Relaxed crystal structures

AgHg3SbO6 (R-3c), relaxed in r2SCAN:
{"group": "R-3c", "cell": {"a": 9.656, "c": 12.613}, "sites": [["Ag", "6a", 0, 0, 0.25], ["Hg", "18e", 0.3428, 0, 0.25], ["Sb", "6b", 0, 0, 0], ["O", "36f", 0.0914, 0.193, 0.4062]]}

NaCa3SbO6 (C2), relaxed in r2SCAN:
{"group": "C2", "cell": {"a": 6.041, "b": 10.019, "c": 5.48, "beta": 112.99}, "sites": [["Sb", "2a", 0, 0, 0], ["Na", "2a", 0, 0.34, 0], ["Ca", "2b", 0, 0.5106, 0.5], ["Ca", "2b", 0, 0.176, 0.5], ["Ca", "2b", 0, 0.8223, 0.5], ["O", "4c", 0.8069, -0.0051, 0.2238], ["O", "4c", 0.2089, 0.1491, 0.2425], ["O", "4c", 0.23, 0.8619, 0.2507]]}

NaCa3SbO6 (C2/c), relaxed in r2SCAN:
{"group": "C2/c", "cell": {"a": 9.669, "b": 9.206, "c": 6.643, "beta": 92.68}, "sites": [["Sb", "4c", 0.25, 0.25, 0], ["Ca", "4e", 0, 0.6956, 0.25], ["Na", "4e", 0, 0.3767, 0.25], ["Ca", "8f", 0.1645, 0.9198, 0.9133], ["O", "8f", 0.8534, 0.5644, 0.0342], ["O", "8f", 0.9286, 0.8539, 0.9493], ["O", "8f", 0.7837, 0.787, 0.2951]]}
